Relaxed structures: I-42d CuBSe2(101) on Fm-3m CaF2(110)

3 cells of CuBSe2(101) on 4 of CaF2(110), with [13-1] along [1-1-1]; the film is strained by −1.2% and −3.0% in the plane and +1.9% along its normal. The learned potential PET-MAD placed the film on the substrate, for up to three pairs of terminations. DFT then relaxed up to 6 Å on each side of the interface, with the rest of the substrate held and the rest of the film rigid, and the same atoms of each slab alone.

The interface (24 B, 40 Ca, 24 Cu, 80 F and 48 Se atoms), relaxed in r2SCAN+rVV10:
216
Lattice="7.6747 5.4269 0 -7.6747 5.4269 0 0 0 50.4" pbc="T T F"
F 0.003 1.426 6.658
F -3.834 4 6.666
F 0.003 4 6.666
F 3.841 4 6.666
F -3.835 6.853 6.658
F 0.003 6.853 6.658
F 3.84 6.853 6.658
F 0.003 9.427 6.666
Ca -1.916 2.713 6.846
Ca 1.922 2.713 6.846
Ca -1.916 8.14 6.846
Ca 1.921 8.14 6.846
Ca 0.001 0 8.517
Ca -3.836 5.427 8.517
Ca 0.001 5.427 8.517
Ca 3.839 5.427 8.517
F -5.754 4.078 8.622
F -1.916 4.078 8.622
F 1.921 4.078 8.622
F 5.758 4.078 8.622
F -5.754 6.775 8.62
F -1.917 6.775 8.62
F 1.921 6.775 8.62
F 5.758 6.775 8.62
F 0.001 1.355 10.504
Ca -1.918 2.713 10.54
Ca 1.919 2.713 10.54
F -3.836 4.071 10.505
F 0.001 4.071 10.505
F 3.839 4.071 10.505
F -3.836 6.782 10.504
F 0.001 6.782 10.504
F 3.839 6.782 10.504
Ca -1.918 8.14 10.54
Ca 1.919 8.14 10.54
F 0.001 9.498 10.505
Ca 0 0 12.434
F -1.919 1.357 12.434
F 1.919 1.357 12.434
F -5.756 4.07 12.434
F -1.919 4.07 12.434
F 1.919 4.07 12.434
F 5.756 4.07 12.434
Ca -3.837 5.427 12.434
Ca 0 5.427 12.434
Ca 3.837 5.427 12.434
F -1.919 6.784 12.434
F 1.919 6.784 12.434
F 0 1.357 14.353
Ca -1.919 2.713 14.353
Ca 1.919 2.713 14.353
F -3.837 4.07 14.353
F 0 4.07 14.353
F 3.837 4.07 14.353
F -3.837 6.784 14.353
F 0 6.784 14.353
F 3.837 6.784 14.353
Ca -1.919 8.14 14.353
Ca 1.919 8.14 14.353
F 0 9.497 14.353
Ca 0 0 16.271
F -1.919 1.357 16.271
F 1.919 1.357 16.271
F -5.756 4.07 16.271
F -1.919 4.07 16.271
F 1.919 4.07 16.271
F 5.756 4.07 16.271
Ca -3.837 5.427 16.271
Ca 0 5.427 16.271
Ca 3.837 5.427 16.271
F -1.919 6.784 16.271
F 1.919 6.784 16.271
F 0 1.357 18.19
Ca -1.919 2.713 18.19
Ca 1.919 2.713 18.19
F -3.837 4.07 18.19
F 0 4.07 18.19
F 3.837 4.07 18.19
F -3.837 6.784 18.19
F 0 6.784 18.19
F 3.837 6.784 18.19
Ca -1.919 8.14 18.19
Ca 1.919 8.14 18.19
F 0 9.497 18.19
F -1.919 4.083 20.086
F 1.956 4.06 20.122
Ca -7.666 5.425 20.094
Ca -3.845 5.434 20.08
Ca 0.004 5.436 20.084
Ca 3.834 5.429 20.108
F -5.748 6.779 20.096
F -1.911 6.795 20.1
F 1.917 6.774 20.111
F 5.755 6.772 20.074
F 1.893 9.478 20.109
F 5.738 4.068 20.175
F 0.022 1.367 21.937
Ca -1.902 2.726 21.995
F -3.884 4.078 21.959
F 0.029 4.101 21.961
F -3.803 6.822 21.969
F -0.035 6.815 22.003
F 3.855 6.798 21.98
Ca 1.882 2.698 22.081
Ca -1.92 8.14 22.085
Ca 1.944 8.089 22.068
F 0.039 9.484 22.088
F 3.785 4.078 22.195
F 5.825 6.571 23.621
F 1.963 6.46 23.747
F -5.757 6.556 23.726
F -1.955 4.15 23.778
Ca -3.798 5.442 23.795
Ca -0.091 5.439 23.835
Ca -7.626 5.407 23.854
Ca 3.943 5.478 23.915
F -1.946 6.779 23.956
F -5.538 3.959 24.106
F -1.854 9.471 24.133
F 1.398 3.789 24.247
Cu 0.505 2.93 25.889
Cu -2.214 8.524 25.972
Cu 2.566 8.74 26.128
Se -1.67 2.213 26.219
Se 0.651 7.535 26.239
Se -4.316 7.673 26.222
Cu -0.094 0.777 27.175
Cu -2.685 6.249 27.155
Cu 2.399 6.271 27.183
Se -3.712 4.175 27.71
Se 1.374 4.185 27.758
Se -1.181 9.602 27.767
B -2.345 2.616 28.094
B 2.725 2.647 28.127
B 0.089 8.013 28.146
Se -6.055 6.383 28.71
Se 4.167 6.396 28.677
Se -1.006 6.36 28.761
B -5.032 4.689 29.275
B 0.088 4.694 29.299
B 5.195 4.711 29.288
Se -1.175 3.139 29.682
Se 3.945 3.15 29.682
Se 1.375 8.555 29.659
Cu 0.134 1.355 30.478
Cu -2.471 6.787 30.523
Cu 2.697 6.788 30.471
Se -3.986 5.094 31.046
Se 6.253 5.117 31.047
Se 1.144 5.117 31.054
Cu -2.449 3.416 31.615
Cu 2.667 3.416 31.615
Cu 0.109 8.843 31.615
Se 1.363 1.654 32.46
Se -1.195 7.08 32.46
Se 3.921 7.08 32.46
B -5.027 5.513 32.814
B 0.089 5.513 32.814
B 5.206 5.513 32.814
Se -0.982 3.852 33.406
Se 4.135 3.852 33.406
Se 1.576 9.279 33.406
B 0.088 2.19 34.003
B -2.47 7.617 34.003
B 2.647 7.617 34.003
Se -3.753 6.05 34.359
Se 1.363 6.05 34.359
Se 6.479 6.05 34.359
Cu -2.441 4.287 35.201
Cu 2.675 4.287 35.201
Cu 0.117 9.713 35.201
Se 1.133 2.604 35.765
Se -1.426 8.031 35.765
Se 3.691 8.031 35.765
Cu -5.008 6.344 36.329
Cu 0.109 6.344 36.329
Cu 5.225 6.344 36.329
Se -6.312 4.582 37.174
Se -1.195 4.582 37.174
Se 3.921 4.582 37.174
B 0.089 3.014 37.528
B -2.469 8.441 37.528
B 2.647 8.441 37.528
Se -0.982 1.353 38.12
Se -3.54 6.78 38.12
Se 1.576 6.78 38.12
B -2.467 5.105 38.708
B 2.649 5.105 38.708
B 0.091 10.532 38.708
Se -3.752 3.545 39.069
Se 1.364 3.545 39.069
Se -1.194 8.972 39.069
Cu -2.477 1.758 39.908
Cu -5.035 7.184 39.908
Cu 0.081 7.184 39.908
Se -6.556 5.479 40.47
Se -1.44 5.479 40.47
Se 3.677 5.479 40.47
Cu -4.936 3.884 41.074
Cu 0.18 3.884 41.074
Cu 5.297 3.884 41.074
Se -1.134 2.085 41.817
Se -3.692 7.512 41.817
Se 1.424 7.512 41.817
B 0.072 0.4 42.245
B -2.487 5.827 42.245
B 2.63 5.827 42.245
B -2.763 2.459 42.825
B 2.353 2.459 42.825
B -0.205 7.886 42.825
Se -3.583 4.254 42.996
Se 1.534 4.254 42.996
Se -1.024 9.681 42.996
Se 1.381 0.988 43.703
Se -1.177 6.415 43.703
Se 3.939 6.415 43.703

The strained slab of I-42d CuBSe2(101) alone (24 B, 24 Cu and 48 Se atoms), relaxed in r2SCAN+rVV10:
96
Lattice="7.6747 5.4269 0 -7.6747 5.4269 0 0 0 30.72" pbc="T T F"
Se -1.876 2.109 6.582
Se -4.434 7.536 6.581
Se 0.682 7.536 6.582
Cu -0.028 3.286 6.827
Cu -2.586 8.713 6.827
Cu 2.53 8.713 6.827
Cu -0.133 0.849 7.57
Cu -2.691 6.276 7.57
Cu 2.425 6.276 7.57
Se -3.69 4.227 8.229
Se 1.427 4.227 8.229
Se -1.132 9.654 8.229
B -2.418 2.597 8.521
B 2.699 2.597 8.52
B 0.141 8.024 8.52
Se -6.099 6.386 9.157
Se -0.983 6.387 9.157
Se 4.133 6.386 9.157
B -5.039 4.71 9.749
B 0.077 4.71 9.749
B 5.193 4.71 9.749
Se -1.185 3.135 10.096
Se 3.932 3.134 10.096
Se 1.373 8.561 10.096
Cu 0.107 1.365 10.942
Cu -2.451 6.792 10.942
Cu 2.666 6.792 10.942
Se -3.983 5.104 11.503
Se 1.134 5.104 11.503
Se 6.25 5.104 11.503
Cu -2.45 3.401 12.059
Cu 2.666 3.401 12.059
Cu 0.108 8.828 12.059
Se 1.363 1.639 12.904
Se -1.196 7.066 12.904
Se 3.921 7.066 12.904
B -5.028 5.498 13.258
B 0.089 5.498 13.258
B 5.205 5.498 13.258
Se -0.982 3.837 13.85
Se 4.134 3.837 13.85
Se 1.576 9.264 13.85
B 0.088 2.175 14.447
B -2.471 7.602 14.447
B 2.646 7.602 14.447
Se -3.754 6.035 14.803
Se 1.362 6.035 14.803
Se 6.479 6.035 14.803
Cu -2.442 4.272 15.645
Cu 2.675 4.272 15.645
Cu 0.116 9.699 15.645
Se 1.132 2.59 16.209
Se -1.426 8.017 16.209
Se 3.69 8.017 16.209
Cu -5.008 6.33 16.773
Cu 0.108 6.33 16.773
Cu 5.225 6.33 16.773
Se -6.312 4.567 17.618
Se -1.196 4.567 17.618
Se 3.921 4.567 17.618
B 0.089 3 17.972
B -2.47 8.427 17.972
B 2.647 8.427 17.972
Se -0.983 1.339 18.564
Se -3.541 6.766 18.564
Se 1.576 6.766 18.564
B -2.468 5.09 19.152
B 2.649 5.09 19.152
B 0.09 10.517 19.152
Se -3.753 3.53 19.513
Se 1.363 3.53 19.513
Se -1.195 8.957 19.513
Cu -5.036 7.17 20.352
Cu 0.081 7.17 20.352
Cu 5.197 7.17 20.352
Se -6.557 5.465 20.914
Se -1.44 5.465 20.914
Se 3.676 5.465 20.914
Cu -4.937 3.869 21.518
Cu 0.18 3.869 21.518
Cu 5.296 3.869 21.518
Se -1.135 2.07 22.261
Se -3.693 7.497 22.261
Se 1.424 7.497 22.261
B 0.071 0.385 22.689
B -2.487 5.812 22.689
B 2.629 5.812 22.689
B -2.764 2.444 23.269
B 2.353 2.444 23.269
B -0.206 7.871 23.269
Se -3.583 4.239 23.44
Se 1.533 4.239 23.44
Se -1.025 9.666 23.44
Se -6.294 6.4 24.147
Se -1.178 6.4 24.147
Se 3.939 6.4 24.147

The interface (24 B, 40 Ca, 24 Cu, 80 F and 48 Se atoms), relaxed in r2SCAN+rVV10:
216
Lattice="7.6747 5.4269 0 -7.6747 5.4269 0 0 0 50.4" pbc="T T F"
F 0.003 1.426 6.506
F -3.834 4 6.514
F 0.003 4 6.514
F 3.841 4 6.514
F -3.835 6.853 6.506
F 0.003 6.853 6.506
F 3.84 6.853 6.506
F 0.003 9.427 6.514
Ca -1.916 2.713 6.694
Ca 1.922 2.713 6.694
Ca -1.916 8.14 6.694
Ca 1.921 8.14 6.694
Ca 0.001 0 8.365
Ca -3.836 5.427 8.365
Ca 0.001 5.427 8.365
Ca 3.839 5.427 8.365
F -5.754 4.078 8.47
F -1.916 4.078 8.47
F 1.921 4.078 8.47
F 5.758 4.078 8.47
F -5.754 6.775 8.468
F -1.917 6.775 8.468
F 1.921 6.775 8.468
F 5.758 6.775 8.468
F 0.001 1.355 10.352
Ca -1.918 2.713 10.388
Ca 1.919 2.713 10.388
F -3.836 4.071 10.353
F 0.001 4.071 10.353
F 3.839 4.071 10.353
F -3.836 6.782 10.352
F 0.001 6.782 10.352
F 3.839 6.782 10.352
Ca -1.918 8.14 10.388
Ca 1.919 8.14 10.388
F 0.001 9.498 10.353
Ca 0 0 12.282
F -1.919 1.357 12.282
F 1.919 1.357 12.282
F -5.756 4.07 12.282
F -1.919 4.07 12.282
F 1.919 4.07 12.282
F 5.756 4.07 12.282
Ca -3.837 5.427 12.282
Ca 0 5.427 12.282
Ca 3.837 5.427 12.282
F -1.919 6.784 12.282
F 1.919 6.784 12.282
F 0 1.357 14.2
Ca -1.919 2.713 14.2
Ca 1.919 2.713 14.2
F -3.837 4.07 14.2
F 0 4.07 14.2
F 3.837 4.07 14.2
F -3.837 6.784 14.2
F 0 6.784 14.2
F 3.837 6.784 14.2
Ca -1.919 8.14 14.2
Ca 1.919 8.14 14.2
F 0 9.497 14.2
Ca 0 0 16.119
F -1.919 1.357 16.119
F 1.919 1.357 16.119
F -5.756 4.07 16.119
F -1.919 4.07 16.119
F 1.919 4.07 16.119
F 5.756 4.07 16.119
Ca -3.837 5.427 16.119
Ca 0 5.427 16.119
Ca 3.837 5.427 16.119
F -1.919 6.784 16.119
F 1.919 6.784 16.119
F 0 1.357 18.038
Ca -1.919 2.713 18.038
Ca 1.919 2.713 18.038
F -3.837 4.07 18.038
F 0 4.07 18.038
F 3.837 4.07 18.038
F -3.837 6.784 18.038
F 0 6.784 18.038
F 3.837 6.784 18.038
Ca -1.919 8.14 18.038
Ca 1.919 8.14 18.038
F 0 9.497 18.038
Ca -3.838 5.422 19.925
Ca -0.001 5.427 19.935
Ca 3.838 5.423 19.944
Ca 0 10.845 19.931
F 1.915 1.355 19.95
F -1.917 4.065 19.953
F 1.925 4.069 19.956
F -1.912 6.783 19.959
F 1.923 6.782 19.972
F 5.748 6.78 19.96
F -1.923 9.492 19.964
F 1.914 9.489 19.959
F -0.003 1.351 21.838
F -3.843 4.043 21.822
F -0.002 4.062 21.833
F -3.836 6.786 21.823
F 0 9.477 21.845
Ca -1.911 2.7 21.927
Ca 1.917 2.717 21.919
F 3.842 4.069 21.869
F -0.002 6.787 21.866
F 3.838 6.776 21.89
Ca -1.927 8.138 21.951
Ca 1.918 8.121 21.957
Ca -3.844 5.407 23.605
Ca 0.021 10.834 23.631
F -1.918 4.133 23.721
F 1.898 4.154 23.74
Ca -0.025 5.429 23.65
Ca 3.841 5.43 23.691
F -5.745 6.7 23.729
F -5.745 4.111 23.772
F 5.763 4.132 23.794
F -1.968 6.714 23.797
F 5.806 6.721 23.82
F 1.901 6.728 23.874
Se -2.749 2.852 26.323
Se 2.403 2.851 26.348
Se -0.149 8.297 26.3
Se -5.087 5.038 27.032
Se 5.131 5.037 27.022
Se 0.039 5.052 27.021
B -1.747 1.42 27.223
B 0.853 6.866 27.209
B -4.298 6.846 27.278
B -4.006 3.462 27.802
B 1.119 3.473 27.784
B -1.449 8.883 27.76
Se -0.107 1.803 28.204
Se -2.633 7.212 28.21
Se 2.465 7.222 28.227
Cu -6.473 5.44 28.93
Cu -1.341 5.415 28.931
Cu 3.771 5.421 28.932
Se -0.413 9.257 29.537
Se -2.966 3.825 29.558
Se 2.145 3.826 29.555
Cu -1.445 2.113 30.1
Cu -3.998 7.539 30.083
Cu 1.103 7.548 30.101
Se -5.286 5.762 30.946
Se -0.169 5.759 30.947
Se 4.947 5.759 30.947
B -3.996 4.206 31.31
B 1.121 4.205 31.311
B -1.437 9.63 31.304
Se 0.039 2.535 31.892
Se -2.519 7.962 31.892
Se 2.597 7.962 31.892
B 1.109 0.873 32.488
B -1.449 6.3 32.488
B 3.667 6.3 32.488
Se -2.732 4.732 32.844
Se 2.384 4.732 32.844
Se -0.174 10.159 32.844
Cu -1.42 2.97 33.686
Cu 3.696 2.969 33.686
Cu 1.138 8.396 33.686
Se -5.521 6.714 34.25
Se -0.405 6.714 34.25
Se 4.712 6.714 34.25
Cu -3.987 5.027 34.814
Cu 1.13 5.027 34.814
Cu 6.246 5.027 34.814
Se -0.174 3.265 35.659
Se -2.732 8.692 35.659
Se 2.384 8.692 35.659
B 1.11 1.697 36.013
B -1.448 7.124 36.013
B 3.668 7.124 36.013
Se 0.039 0.036 36.605
Se -2.519 5.463 36.605
Se 2.597 5.463 36.605
B -1.449 3.801 37.202
B 3.668 3.801 37.202
B 1.109 9.228 37.202
Se -2.732 2.234 37.558
Se 2.384 2.234 37.558
Se -0.174 7.661 37.558
Cu -3.979 5.898 38.4
Cu 1.138 5.898 38.4
Cu 6.254 5.898 38.4
Se -5.519 4.198 38.959
Se -0.403 4.198 38.959
Se 4.714 4.198 38.959
Cu 1.113 2.493 39.502
Cu -1.446 7.92 39.502
Cu 3.671 7.92 39.502
Se -0.166 0.73 40.377
Se -2.724 6.157 40.377
Se 2.392 6.157 40.377
B -1.457 4.581 40.715
B 3.66 4.581 40.715
B 1.101 10.008 40.715
Se -2.53 2.902 41.287
Se 2.586 2.902 41.287
Se 0.028 8.329 41.287
B -1.415 1.273 41.952
B -3.973 6.7 41.952
B 1.143 6.7 41.952
Se -5.235 5.056 42.242
Se -0.119 5.056 42.242
Se 4.998 5.056 42.242
Cu -4.242 3.012 42.877
Cu 0.874 3.012 42.877
Cu -1.684 8.439 42.877
Cu -6.681 6.023 43.632
Cu -1.565 6.023 43.632
Cu 3.552 6.023 43.632
Se -0.858 1.772 43.884
Se -3.416 7.199 43.884
Se 1.7 7.199 43.884

The strained slab of I-42d CuBSe2(101) alone (24 B, 24 Cu and 48 Se atoms), relaxed in r2SCAN+rVV10:
96
Lattice="7.6747 5.4269 0 -7.6747 5.4269 0 0 0 30.72" pbc="T T F"
Se 2.401 2.849 6.586
Se -2.715 2.851 6.584
Se -0.157 8.277 6.585
Se -5.098 5.023 7.276
Se 0.019 5.024 7.276
Se 5.136 5.024 7.276
B -1.734 1.398 7.486
B -4.292 6.823 7.487
B 0.825 6.824 7.487
B -4.01 3.457 8.04
B 1.106 3.458 8.04
B -1.452 8.884 8.04
Se -0.097 1.78 8.471
Se -2.655 7.207 8.471
Se 2.462 7.207 8.471
Cu -6.459 5.415 9.187
Cu -1.343 5.415 9.187
Cu 3.774 5.415 9.187
Se -2.966 3.812 9.807
Se 2.151 3.812 9.807
Se -0.408 9.239 9.807
Cu -1.446 2.1 10.358
Cu -4.004 7.527 10.358
Cu 1.112 7.527 10.358
Se -5.282 5.74 11.206
Se -0.165 5.74 11.206
Se 4.951 5.74 11.206
B -3.992 4.184 11.566
B 1.125 4.183 11.566
B -1.434 9.61 11.566
Se 0.045 2.511 12.152
Se -2.514 7.937 12.152
Se 2.603 7.938 12.152
B 1.115 0.849 12.748
B -1.443 6.275 12.748
B 3.673 6.275 12.748
Se -2.727 4.708 13.104
Se 2.39 4.708 13.104
Se -0.169 10.135 13.104
Cu -1.415 2.945 13.946
Cu 3.702 2.945 13.946
Cu 1.144 8.372 13.946
Se -5.516 6.69 14.51
Se -0.399 6.69 14.51
Se 4.717 6.69 14.51
Cu -3.981 5.003 15.074
Cu 1.135 5.003 15.074
Cu 6.252 5.003 15.074
Se -0.169 3.24 15.919
Se -2.727 8.667 15.919
Se 2.39 8.667 15.919
B 1.116 1.673 16.273
B -1.442 7.1 16.273
B 3.674 7.1 16.273
Se -7.63 5.439 16.865
Se -2.514 5.439 16.865
Se 2.603 5.439 16.865
B -1.443 3.777 17.462
B 3.673 3.777 17.462
B 1.115 9.204 17.462
Se -2.727 2.21 17.818
Se 2.39 2.21 17.818
Se -0.169 7.636 17.818
Cu -3.973 5.873 18.66
Cu 1.143 5.873 18.66
Cu 6.26 5.873 18.66
Se -5.514 4.174 19.219
Se -0.397 4.174 19.219
Se 4.719 4.174 19.219
Cu 1.118 2.469 19.761
Cu -1.44 7.895 19.761
Cu 3.676 7.895 19.761
Se -0.16 0.706 20.637
Se -2.718 6.132 20.637
Se 2.398 6.132 20.637
B -1.451 4.556 20.975
B 3.665 4.556 20.975
B 1.107 9.983 20.975
Se -2.525 2.878 21.547
Se 2.592 2.878 21.547
Se 0.034 8.305 21.547
B -1.409 1.249 22.212
B -3.968 6.676 22.212
B 1.149 6.676 22.212
Se -5.23 5.032 22.502
Se -0.113 5.032 22.502
Se 5.003 5.032 22.502
Cu 0.88 2.987 23.137
Cu -1.679 8.414 23.137
Cu 3.438 8.414 23.137
Cu -6.676 5.999 23.892
Cu -1.559 5.999 23.892
Cu 3.557 5.999 23.892
Se -0.853 1.747 24.144
Se -3.411 7.174 24.144
Se 1.706 7.174 24.144
